Relaxed point defects in ErCuS2 (Pnma)

Each is one defect in a periodic cell, named by the atoms that it adds and removes. Nearby atoms may have rearranged, and its site needn't be the most stable one. Unless it was free, the lattice is the bulk crystal's, which may come from another functional.

S in place of one Er atom (Cu16Er15S33, charge -2, atomic moments summing to 0.8 μB), loosely relaxed in r2SCAN+rVV10:
64
Lattice="0 7.7855 -6.1915 0 -7.7855 -6.1915 -13.2086 0 0" pbc="T T T"
Cu -7.222 0.915 -11.567
S -12.69 -1.038 -10.796
S -6.043 -1.005 -10.752
S -2.711 0.93 -10.838
S -9.325 0.92 -10.722
Cu -0.687 -2.876 -10.027
Cu -0.553 0.929 -10.041
Er -8.399 -0.979 -9.296
Er -4.848 0.943 -9.254
Er -8.41 2.853 -9.277
Er -4.832 -2.963 -9.243
Cu -12.6 -1.012 -8.485
Cu -12.589 2.923 -8.53
S -10.922 -4.412 -8.445
S -3.873 -4.89 -7.758
S -3.898 -1.004 -7.781
S -3.921 2.9 -7.794
S -7.124 -2.937 -7.734
S -0.62 -2.947 -7.671
S -7.132 0.939 -7.711
S -0.537 0.948 -7.698
S -7.11 4.834 -7.749
S -0.523 4.877 -7.697
S -10.488 -1.026 -7.603
S -10.499 2.913 -7.61
S -9.962 -5.298 -6.877
Cu -5.99 -4.884 -6.899
Cu -5.997 -0.989 -6.885
Cu -6.013 2.885 -6.88
Cu -5.949 6.77 -6.887
Er -11.416 -3.097 -6.167
Er -1.761 -1.016 -6.162
Er -11.453 0.937 -6.175
Er -1.775 2.918 -6.233
Er -11.407 4.998 -6.195
Er -1.711 -4.927 -6.104
Er -1.679 6.805 -6.13
Cu -7.198 -2.957 -5.399
Cu -7.192 0.931 -5.369
Cu -7.113 4.837 -5.437
S -2.786 0.959 -4.782
S -12.76 2.896 -4.758
S -2.74 -2.948 -4.684
S -12.675 -1.03 -4.672
S -2.781 4.831 -4.739
S -12.694 -4.887 -4.647
S -6.067 -4.893 -4.574
S -6.078 -0.996 -4.552
S -9.221 4.835 -4.624
S -9.303 -2.902 -4.518
S -9.315 0.959 -4.53
S -6.078 2.878 -4.537
Cu -0.709 0.835 -3.881
Cu -0.597 -2.995 -3.848
Er -4.846 -2.928 -3.074
Er -8.447 -0.985 -2.969
Er -4.798 0.935 -3.041
Er -8.397 2.872 -2.975
Cu -13.075 2.815 -2.465
Cu -12.586 -0.871 -2.289
S -3.849 -1.021 -1.581
S -0.658 0.938 -1.566
S -7.047 0.917 -1.531
S -10.519 -0.878 -1.425
